Relaxed surfaces of Te5SCd6 (P-421m)

Miller indices refer to the conventional cell with roughly a = 6.4 Å, c = 19.2 Å. A slab's termination, or an adsorbate's site, needn't be the most stable one. Unless it was free, the lattice is the bulk crystal's, which may come from another functional.

A (103) slab (36 Cd, 6 S and 30 Te atoms), relaxed in r2SCAN+rVV10:
72
Lattice="6.4093 0 0 0 27.1446 0 0 0 26.1049" pbc="T T F"
Te 6.339 4.447 6.987
Te 6.367 9.104 7.017
Te 6.343 13.699 7.13
Te 6.397 22.599 7.222
Te 6.391 26.903 7.196
S 0.008 18.094 7.482
Cd 1.187 6.764 7.84
Cd 1.15 2.155 7.937
Cd 1.259 11.394 7.883
Cd 1.201 15.987 8.011
Cd 1.089 20.228 8.114
Cd 1.42 24.759 8.213
Cd 4.937 4.426 9.404
Cd 4.916 9.056 9.41
Cd 4.96 18.119 9.526
Cd 4.844 22.732 9.545
Cd 4.8 26.867 9.503
Te 3.314 6.74 9.614
Cd 5.083 13.608 9.626
Te 3.303 2.128 9.684
Te 3.334 11.38 9.709
Te 3.323 15.832 9.777
Te 3.3 20.374 9.788
S 3.312 24.787 9.844
Te 0.071 4.536 11.81
Te 0.088 9.109 11.792
S 0.096 13.552 11.812
Te 0.079 27.027 11.814
Te 0.091 18.073 11.922
Te 0.09 22.516 11.888
Cd 1.665 2.22 11.999
Cd 1.742 6.829 11.962
Cd 1.621 11.473 11.966
Cd 1.545 15.657 12.006
Cd 1.789 24.783 11.962
Cd 1.83 20.282 12.21
Cd 5.035 13.577 13.895
Cd 4.869 4.495 14.106
Cd 4.994 9.076 14.143
Cd 4.75 18.202 14.099
Cd 4.825 22.386 14.139
Cd 4.946 27.03 14.143
Te 3.295 11.343 14.217
Te 3.295 15.786 14.183
Te 3.275 2.179 14.295
Te 3.284 6.832 14.291
S 3.3 20.307 14.292
Te 3.293 24.751 14.313
S 0.108 9.072 16.261
Te 0.095 13.485 16.317
Te 0.118 18.027 16.327
Te 0.098 4.586 16.421
Te 0.129 22.479 16.396
Cd 1.878 20.251 16.479
Te 0.109 27.119 16.491
Cd 1.595 6.992 16.602
Cd 1.639 11.127 16.56
Cd 1.755 15.74 16.579
Cd 1.732 2.288 16.701
Cd 1.712 24.803 16.695
Cd 4.624 9.101 17.892
Cd 4.293 13.632 17.991
Cd 4.406 17.873 18.094
Cd 4.354 4.559 18.168
Cd 4.464 22.465 18.222
Cd 4.392 27.096 18.265
S 3.213 15.765 18.623
Te 3.186 6.956 18.909
Te 3.193 11.26 18.883
Te 3.139 20.16 18.975
Te 3.135 2.268 19.118
Te 3.163 24.755 19.088

A (103) slab (36 Cd, 6 S and 30 Te atoms), relaxed in r2SCAN+rVV10:
72
Lattice="6.4093 0 0 0 27.1446 0 0 0 25.9628" pbc="T T F"
Te 3.134 20.182 6.908
Te 3.161 24.832 6.898
Te 3.21 2.339 7.077
Te 3.109 11.315 7.134
Te 3.205 6.665 7.165
S 3.203 15.694 7.411
Cd 4.404 22.501 7.75
Cd 4.416 9.029 7.942
Cd 4.3 17.867 7.879
Cd 4.385 27.11 7.883
Cd 4.4 13.601 7.987
Cd 4.635 4.484 8.1
Cd 1.682 20.287 9.298
Cd 1.749 24.899 9.305
Cd 1.677 2.391 9.416
Cd 1.731 15.7 9.448
Cd 1.601 6.552 9.468
Te 0.114 0.036 9.648
Cd 1.884 11.196 9.649
Te 0.08 17.975 9.582
Te 0.093 22.603 9.556
S 0.137 4.452 9.709
Te 0.132 8.965 9.713
Te 0.106 13.414 9.76
Te 3.268 20.241 11.687
Te 3.278 24.913 11.726
Te 3.309 2.254 11.773
Cd 5.062 4.503 11.832
Te 3.315 6.718 11.757
S 3.294 11.188 11.841
Te 3.279 15.673 11.838
Cd 4.931 17.959 11.95
Cd 4.84 22.566 11.869
Cd 4.812 9.109 11.954
Cd 4.775 13.287 12.013
Cd 5.003 27.137 12.047
Cd 1.799 11.166 13.916
Cd 1.57 25.017 13.95
Cd 1.607 2.05 14.009
Cd 1.726 20.344 14.013
Cd 1.857 6.656 14.131
Cd 1.635 15.738 14.094
Te 0.074 22.63 14.125
S 0.09 27.116 14.122
Te 0.11 4.441 14.205
Te 0.105 8.905 14.19
Te 0.073 13.39 14.237
Te 0.063 18.063 14.276
Te 3.337 2.194 16.25
Te 3.311 24.89 16.202
S 3.342 6.707 16.254
Te 3.319 11.123 16.315
Cd 5.089 27.107 16.314
Te 3.298 15.701 16.407
Te 3.285 20.328 16.381
Cd 4.806 4.607 16.495
Cd 4.882 8.768 16.547
Cd 4.936 22.604 16.515
Cd 4.953 13.405 16.658
Cd 4.887 18.016 16.665
Cd 1.43 6.675 17.863
Cd 1.211 2.13 18.021
Cd 1.195 24.703 17.975
Cd 1.18 11.193 18.08
Cd 1.095 20.437 18.083
Cd 1.199 15.803 18.212
S 6.408 22.609 18.552
Te 0.001 4.494 18.798
Te 6.314 26.988 18.828
Te 0.005 8.82 18.885
Te 6.365 13.472 19.065
Te 6.338 18.122 19.055

A (110) slab (36 Cd, 6 S and 30 Te atoms), relaxed in r2SCAN+rVV10 with the first 24 atoms held:
72
Lattice="9.0641 0 0 0 19.1604 0 0 0 25.9004" pbc="T T F"
Cd 6.798 1.655 11.722
Cd 2.266 7.915 11.838
Cd 2.266 14.569 11.779
Te 0 0 11.912
Te 4.532 0 11.912
Te 0 6.252 11.912
Te 4.532 6.252 11.912
Te 0 12.908 11.912
Te 4.532 12.908 11.912
Cd 6.798 7.915 11.986
Cd 6.798 14.569 12.046
Cd 2.266 1.655 12.102
Te 6.798 3.089 14.178
S 2.266 3.152 14.178
Cd 0.134 4.591 14.178
Cd 4.398 4.591 14.178
Te 2.266 9.502 14.178
Te 6.798 9.658 14.178
Cd 0.074 11.245 14.178
Cd 4.458 11.245 14.178
S 6.798 16.008 14.178
Te 2.266 16.071 14.178
Cd 4.722 17.505 14.178
Cd 8.874 17.505 14.178
Te 4.565 6.09 7.101
Te 9.031 6.09 7.101
Te 0.057 12.808 7.148
Te 4.475 12.808 7.148
Te 4.558 19.05 7.128
Te 9.038 19.05 7.128
Cd 2.266 7.383 7.938
Cd 6.798 7.495 7.915
Cd 2.266 1.162 7.956
Cd 6.798 14.02 7.986
Cd 6.798 1.224 8.082
Cd 2.266 14.185 8.089
Cd 4.702 4.696 9.526
Cd 8.895 4.696 9.526
Cd 4.543 11.324 9.526
Cd 9.053 11.324 9.526
Cd 0.176 17.61 9.525
Cd 4.356 17.61 9.525
Te 2.266 9.615 9.603
S 6.798 3.175 9.67
Te 6.798 9.607 9.691
S 2.266 16.095 9.708
Te 6.798 16.147 9.744
Te 2.266 3.226 9.773
Cd 2.266 1.753 16.334
Te 0.01 0.03 16.426
Te 4.522 0.03 16.426
Te 0.01 6.333 16.409
Te 4.522 6.333 16.409
Te 4.552 12.904 16.442
Te 9.044 12.904 16.442
Cd 6.798 14.643 16.369
Cd 6.798 8.026 16.501
Cd 2.266 8.025 16.641
Cd 2.266 14.54 16.579
Cd 6.798 1.656 16.66
Cd 4.632 4.207 18.18
Cd 8.964 4.207 18.18
Cd 4.564 10.759 18.192
Cd 9.032 10.759 18.192
Cd 0.128 17.062 18.197
Cd 4.404 17.062 18.197
S 6.798 3.105 18.708
S 2.266 15.91 18.696
Te 2.266 2.934 18.892
Te 6.798 15.844 18.913
Te 6.798 9.356 18.982
Te 2.266 9.478 19.028

A (001) slab (24 Cd, 4 S and 20 Te atoms), relaxed in r2SCAN+rVV10 with the first 28 atoms held:
48
Lattice="6.4093 0 0 0 12.8186 0 0 0 33.5404" pbc="T T F"
Te 0 0 12.183
Te 3.205 3.205 12.183
Te 0 6.409 12.183
Te 3.205 9.614 12.183
Cd 1.508 1.697 13.843
Cd 4.901 4.713 13.843
Cd 1.508 8.106 13.843
Cd 4.901 11.122 13.843
Te 3.205 0 15.346
S 0 3.205 15.283
Te 3.205 6.409 15.346
S 0 9.614 15.283
Cd 4.941 1.737 16.78
Cd 1.468 4.672 16.78
Cd 4.941 8.146 16.78
Cd 1.468 11.082 16.78
Te 0 0 18.435
Te 3.205 3.205 18.435
Te 0 6.409 18.435
Te 3.205 9.614 18.435
Cd 1.737 1.468 20.09
Cd 4.672 4.941 20.09
Cd 1.737 7.877 20.09
Cd 4.672 11.351 20.09
Te 0 3.205 21.524
Te 0 9.614 21.524
S 3.205 0 21.587
S 3.205 6.409 21.587
Cd 1.594 1.612 8.701
Te 3.453 6.158 8.733
Cd 1.594 8.021 8.701
Te 3.453 12.567 8.733
Te 6.145 3.465 8.835
Te 6.145 9.874 8.835
Cd 4.773 1.566 10.496
Cd 1.634 4.837 10.496
Cd 4.773 7.975 10.496
Cd 1.634 11.246 10.496
Cd 4.717 1.499 23.054
Cd 1.706 4.897 23.053
Cd 4.717 7.908 23.054
Cd 1.706 11.306 23.053
Te 0.251 0.255 24.756
Te 2.949 2.953 24.756
Cd 4.926 4.688 24.828
Te 0.251 6.664 24.756
Te 2.949 9.363 24.756
Cd 4.926 11.097 24.828

A (111) slab (36 Cd, 6 S and 30 Te atoms), relaxed in r2SCAN+rVV10 with the first 24 atoms held:
72
Lattice="9.0641 0 0 4.5321 19.6891 0 0 0 26.738" pbc="T T F"
Te 4.532 5.041 11.6
Te 9.064 5.041 11.6
S 6.798 15.057 11.641
Te 11.33 15.118 11.655
Cd 6.798 6.677 11.911
Cd 4.722 16.514 11.985
Cd 8.874 16.514 11.985
Cd 2.266 6.643 12.055
Te 2.266 1.441 13.077
S 6.798 1.503 13.092
Te 4.532 11.518 13.132
Te 9.064 11.518 13.132
Cd 4.666 2.903 13.423
Cd 8.931 2.903 13.423
Cd 6.798 13.165 13.385
Cd 11.33 13.104 13.645
Te 6.798 7.682 14.554
Te 2.266 7.834 14.589
Te 4.532 17.603 14.572
Te 9.064 17.603 14.572
Cd 11.33 19.257 14.767
Cd 4.606 9.378 14.955
Cd 8.99 9.378 14.955
Cd 6.798 19.17 15.138
Te 4.523 6.082 6.991
Te 9.073 6.082 6.991
Te 6.798 16.08 7.095
S 11.33 16.064 7.404
Cd 6.798 7.125 8.103
Cd 2.266 7.154 8.095
Cd 4.419 17.022 8.102
Cd 9.178 17.022 8.102
Te 6.798 2.418 8.464
Te 4.571 12.519 8.457
Te 9.025 12.519 8.457
S 2.266 2.694 8.724
Cd 4.46 3.935 8.829
Cd 9.136 3.935 8.829
Cd 11.33 14.007 8.907
Cd 6.798 14.079 9.128
Cd 2.266 0.733 10.147
Te 2.266 8.841 10.317
Te 6.798 8.914 10.266
Cd 4.493 10.57 10.338
Cd 9.103 10.57 10.338
Te 4.551 18.743 10.311
Te 9.045 18.743 10.311
Cd 6.798 0.708 10.581
Te 4.531 4.134 16.026
Te 9.065 4.134 16.026
Te 6.798 14.241 16.006
S 11.33 14.143 16.061
Cd 2.266 5.777 16.466
Cd 4.343 15.604 16.525
Cd 9.253 15.604 16.525
Cd 6.798 5.737 16.601
Cd 11.33 11.94 17.087
Cd 6.798 11.817 17.166
Cd 4.338 1.745 17.27
Cd 9.258 1.745 17.27
S 2.266 0.385 17.633
Te 6.798 0.467 17.577
Te 4.493 10.426 17.721
Te 9.103 10.426 17.721
Cd 6.798 17.732 18.614
Cd 4.499 7.85 18.773
Cd 9.098 7.85 18.773
Cd 11.33 17.671 18.768
Te 2.266 6.355 19.256
Te 6.798 6.476 19.332
Te 4.556 16.274 19.272
Te 9.04 16.274 19.272

A (110) slab (72 Cd, 12 S and 60 Te atoms), relaxed in r2SCAN+rVV10:
144
Lattice="9.0641 0 0 0 38.3207 0 0 0 28.3566" pbc="T T F"
Te 4.562 6.037 7.126
Te 9.034 6.037 7.126
Te 0.062 12.765 7.085
Te 4.47 12.765 7.085
Te 4.569 0.056 7.198
Te 9.027 0.056 7.198
Cd 2.266 7.298 7.99
Cd 6.798 7.402 7.965
Cd 6.798 13.89 7.973
Cd 2.266 1.19 8.127
Cd 2.266 14.035 8.132
Cd 6.798 1.289 8.234
Te 2.266 22.23 9.333
Te 6.798 28.838 9.316
Te 2.266 28.95 9.282
Cd 4.54 11.192 9.419
Cd 9.057 11.192 9.419
Cd 0.098 36.632 9.427
Cd 4.434 36.632 9.427
S 6.798 22.394 9.524
Te 6.798 35.102 9.474
Cd 4.688 4.646 9.56
Cd 8.908 4.646 9.56
Te 2.266 9.552 9.644
Te 6.798 16.122 9.632
S 2.266 35.349 9.6
Te 6.798 9.551 9.713
S 2.266 15.952 9.774
S 6.798 3.231 9.861
Te 2.266 3.258 9.976
Cd 4.634 23.51 10.088
Cd 8.962 23.51 10.088
Cd 4.564 30.206 10.208
Cd 9.032 30.206 10.208
Cd 0.201 17.251 10.304
Cd 4.331 17.251 10.304
Cd 2.266 27.341 11.54
Cd 6.798 20.984 11.586
Cd 2.266 33.992 11.629
Cd 6.798 27.318 11.657
Te 0.003 0.081 11.829
Te 4.529 0.081 11.829
Te 4.567 12.859 11.767
Te 9.029 12.859 11.767
Te 4.551 6.348 11.887
Te 9.045 6.348 11.887
Cd 2.266 21.102 11.888
Te 0.018 25.639 11.85
Te 4.514 25.639 11.85
Cd 6.798 1.73 11.965
Cd 2.266 7.979 12.016
Cd 2.266 14.423 12.024
Te 0.007 19.349 12.002
Te 4.525 19.349 12.002
Te 0.023 32.277 12.035
Te 4.509 32.277 12.035
Cd 6.798 33.98 11.956
Cd 6.798 14.554 12.13
Cd 6.798 8.012 12.153
Cd 2.266 1.684 12.346
Te 6.798 22.436 14.029
S 2.266 22.482 14.024
Te 6.798 28.903 14.03
S 6.798 16.11 14.12
Cd 0.142 23.954 14.145
Cd 4.39 23.954 14.145
Te 2.266 28.761 14.056
Cd 4.73 36.781 14.053
Cd 8.866 36.781 14.053
Cd 0.142 4.794 14.211
Cd 4.39 4.794 14.211
Cd 0.065 11.34 14.156
Cd 4.468 11.34 14.156
Te 2.266 16.178 14.158
Cd 0.065 30.5 14.201
Cd 4.468 30.5 14.201
Te 2.266 35.338 14.199
S 6.798 35.271 14.237
S 2.266 3.322 14.333
Te 6.798 3.276 14.328
Te 2.266 9.601 14.3
Te 6.798 9.742 14.327
Cd 4.73 17.621 14.304
Cd 8.866 17.621 14.304
Cd 2.266 20.844 16.011
Cd 6.798 27.173 16.203
Cd 6.798 33.714 16.227
Te 0.023 13.116 16.322
Te 4.509 13.116 16.322
Cd 2.266 27.139 16.341
Cd 2.266 33.584 16.333
Te 0.007 0.188 16.355
Te 4.525 0.188 16.355
Cd 6.798 14.82 16.4
Cd 6.798 20.891 16.392
Cd 2.266 1.941 16.469
Te 0.018 6.478 16.507
Te 4.514 6.478 16.507
Te 0.003 19.242 16.527
Te 4.529 19.242 16.527
Te 4.551 25.508 16.469
Te 9.045 25.508 16.469
Te 4.567 32.019 16.59
Te 9.029 32.019 16.59
Cd 6.798 8.158 16.7
Cd 2.266 14.832 16.728
Cd 6.798 1.824 16.771
Cd 2.266 8.181 16.817
Cd 4.564 11.046 18.148
Cd 9.032 11.046 18.148
Cd 0.201 36.411 18.053
Cd 4.331 36.411 18.053
Cd 4.634 4.35 18.268
Cd 8.962 4.35 18.268
Te 2.266 22.418 18.38
S 6.798 22.391 18.496
Te 6.798 28.712 18.644
S 2.266 35.112 18.582
Te 2.266 28.713 18.712
Te 6.798 35.282 18.724
S 6.798 3.234 18.832
S 2.266 16.188 18.757
Cd 4.688 23.807 18.797
Cd 8.908 23.807 18.797
Te 6.798 15.942 18.883
Cd 0.098 17.471 18.93
Cd 4.434 17.471 18.93
Cd 4.54 30.352 18.938
Cd 9.057 30.352 18.938
Te 2.266 3.07 19.024
Te 6.798 9.677 19.041
Te 2.266 9.79 19.075
Cd 6.798 20.449 20.123
Cd 2.266 20.35 20.23
Cd 2.266 33.196 20.225
Cd 2.266 26.458 20.366
Cd 6.798 26.563 20.391
Cd 6.798 33.05 20.383
Te 4.569 19.216 21.159
Te 9.027 19.216 21.159
Te 4.562 25.198 21.23
Te 9.034 25.198 21.23
Te 0.062 31.926 21.272
Te 4.47 31.926 21.272
